Relaxed surfaces of TaHf5C6 (C2/m)

Miller indices refer to the conventional cell with roughly a = 5.6 Å, b = 9.8 Å, c = 5.6 Å, beta = 109.5°. A slab's termination, or an adsorbate's site, needn't be the most stable one. Unless it was free, the lattice is the bulk crystal's, which may come from another functional.

A (131) slab (24 C, 20 Hf and 4 Ta atoms), relaxed in RPBE:
48
Lattice="7.3397 0 0 2.9347 8.8101 0 0 0 22.0401" pbc="T T F"
C 5.123 0.682 7.516
C 0.733 2.2 7.49
C 6.615 5.191 7.514
C 9.489 6.626 7.512
C 5.188 8.056 7.525
Hf 2.941 1.454 7.613
Hf 5.869 2.937 7.61
C 3.672 3.673 7.566
Hf 8.8 4.419 7.611
Hf 4.417 5.881 7.617
Hf 10.261 8.802 7.624
Ta 7.34 7.341 7.727
C 2.944 1.504 9.848
C 5.837 2.948 9.84
C 1.502 4.391 9.843
C 4.393 5.84 9.846
C 7.339 7.342 9.825
C 0.001 0.001 9.885
Hf 5.141 0.748 9.886
Hf 8.072 2.202 9.874
Ta 3.666 3.667 9.869
Hf 6.604 5.125 9.886
Hf 2.213 6.604 9.889
Hf 5.124 8.084 9.89
Ta 0.003 0.003 12.171
C 5.172 0.723 12.2
Hf 2.937 1.468 12.166
C 0.725 2.166 12.192
Hf 5.867 2.923 12.154
C 3.668 3.67 12.155
Hf 1.48 4.397 12.15
C 6.604 5.138 12.215
Hf 4.39 5.877 12.151
C 9.551 6.641 12.194
Hf 7.339 7.356 12.154
C 5.101 8.089 12.197
Ta 6.603 5.139 14.314
Hf 5.139 0.733 14.43
Hf 8.068 2.216 14.427
Hf 3.682 3.678 14.416
Hf 9.526 6.6 14.423
Hf 5.143 8.062 14.429
C 2.935 1.47 14.55
C 5.886 2.989 14.525
C 8.755 4.425 14.515
C 4.454 5.855 14.528
C 7.329 7.29 14.526
C 10.271 8.807 14.475

A (131) slab with H added as an adsorbate (24 C, 1 H, 20 Hf and 4 Ta atoms), relaxed in RPBE with the first 24 atoms held:
49
Lattice="7.3397 0 0 2.9347 8.8101 0 0 0 22.0401" pbc="T T F"
C 0.733 2.2 6.24
C 5.123 0.682 6.266
C 3.672 3.673 6.316
C 6.615 5.191 6.264
C 9.489 6.626 6.262
C 5.188 8.056 6.275
Hf 2.941 1.454 6.363
Hf 5.869 2.937 6.36
Hf 8.8 4.419 6.361
Hf 4.417 5.881 6.367
Hf 10.261 8.802 6.374
Ta 7.34 7.341 6.477
C 0.001 0.001 8.635
Hf 5.141 0.748 8.636
C 2.944 1.504 8.598
Hf 8.072 2.202 8.624
C 5.837 2.948 8.59
Ta 3.666 3.667 8.619
C 1.502 4.391 8.593
Hf 6.604 5.125 8.636
C 4.393 5.84 8.596
Hf 2.213 6.604 8.639
C 7.339 7.342 8.575
Hf 5.124 8.084 8.64
Hf 2.937 1.467 10.914
C 0.729 2.168 10.95
Hf 5.862 2.927 10.894
C 3.668 3.666 10.92
Hf 1.48 4.399 10.894
Hf 4.389 5.875 10.884
C 9.549 6.64 10.942
Hf 7.338 7.352 10.897
Ta 2.94 8.806 10.903
C 5.168 0.722 10.956
C 6.605 5.139 10.964
C 5.101 8.091 10.957
Hf 3.696 3.722 13.148
Ta 6.61 5.143 13.058
Hf 5.183 0.712 13.159
Hf 8.024 2.236 13.161
Hf 9.522 6.597 13.167
Hf 5.128 8.014 13.161
C 10.265 8.805 13.23
C 5.883 2.991 13.272
C 8.749 4.429 13.262
C 4.447 5.856 13.28
C 7.326 7.287 13.274
C 2.927 1.474 13.363
H 2.964 1.376 14.487

A (10-1) slab (24 C, 20 Hf and 4 Ta atoms), relaxed in RPBE:
48
Lattice="6.5648 0 0 0 9.8486 0 0 0 22.0401" pbc="T T F"
C 3.277 0 7.486
C 3.32 3.327 7.519
C 6.529 3.324 7.512
C 3.32 6.522 7.519
C 6.529 6.525 7.512
C 0.006 0 7.563
Hf 1.641 1.646 7.609
Hf 4.925 1.655 7.611
Hf 1.643 4.924 7.631
Hf 1.641 8.203 7.609
Hf 4.925 8.193 7.611
Ta 4.924 4.924 7.726
C 1.618 1.619 9.839
C 4.95 1.614 9.842
C 4.922 4.924 9.827
C 1.618 8.229 9.839
C 4.95 8.235 9.842
Hf 3.285 0 9.87
Ta 6.562 0 9.869
Hf 0.01 3.279 9.888
Hf 3.273 3.269 9.89
C 1.644 4.924 9.892
Hf 0.01 6.57 9.888
Hf 3.273 6.58 9.89
C 6.563 0 12.148
C 3.285 0 12.214
Hf 1.632 1.646 12.153
Hf 4.934 1.655 12.15
C 0.025 3.305 12.201
C 3.257 3.311 12.198
Ta 1.645 4.924 12.171
Hf 4.922 4.924 12.17
C 0.025 6.543 12.201
C 3.257 6.538 12.198
Hf 1.632 8.203 12.153
Hf 4.934 8.193 12.15
Ta 3.283 0 14.314
Hf 6.564 0 14.409
Hf 0.001 3.278 14.431
Hf 3.282 3.269 14.429
Hf 0.001 6.57 14.431
Hf 3.282 6.58 14.429
C 1.678 1.6 14.528
C 4.887 1.598 14.521
C 1.636 4.924 14.477
C 1.678 8.248 14.528
C 4.887 8.251 14.521
C 4.93 4.924 14.554

A (10-1) slab with H added as an adsorbate (24 C, 1 H, 20 Hf and 4 Ta atoms), relaxed in RPBE with the first 24 atoms held:
49
Lattice="6.5648 0 0 0 9.8486 0 0 0 22.0401" pbc="T T F"
C 3.277 0 6.236
C 0.006 0 6.313
C 3.32 3.327 6.269
C 6.529 3.324 6.262
C 3.32 6.522 6.269
C 6.529 6.525 6.262
Hf 1.641 1.646 6.359
Hf 4.925 1.655 6.361
Hf 1.643 4.924 6.381
Hf 1.641 8.203 6.359
Hf 4.925 8.193 6.361
Ta 4.924 4.924 6.476
Hf 3.285 0 8.62
Ta 6.562 0 8.619
C 1.618 1.619 8.589
C 4.95 1.614 8.592
Hf 0.01 3.279 8.638
Hf 3.273 3.269 8.64
C 1.644 4.924 8.642
C 4.922 4.924 8.577
Hf 0.01 6.57 8.638
Hf 3.273 6.58 8.64
C 1.618 8.229 8.589
C 4.95 8.235 8.592
Hf 1.63 1.657 10.883
Hf 4.934 1.662 10.896
C 0.025 3.307 10.946
C 3.255 3.313 10.942
Ta 1.646 4.907 10.896
Hf 4.923 4.919 10.906
Hf 1.631 8.205 10.897
Hf 4.935 8.191 10.906
C 6.558 9.845 10.908
C 3.284 0.002 10.969
C 0.022 6.546 10.951
C 3.262 6.544 10.951
Hf 0.024 0.033 13.14
Ta 3.236 0.057 13.052
Hf 3.286 3.28 13.169
Hf 6.562 3.281 13.172
C 1.636 4.929 13.228
Hf 0.032 6.534 13.158
Hf 3.254 6.547 13.155
C 1.682 1.605 13.29
C 4.884 1.612 13.266
C 4.931 4.926 13.309
C 1.677 8.257 13.271
C 4.891 8.258 13.332
H 4.965 7.965 14.421
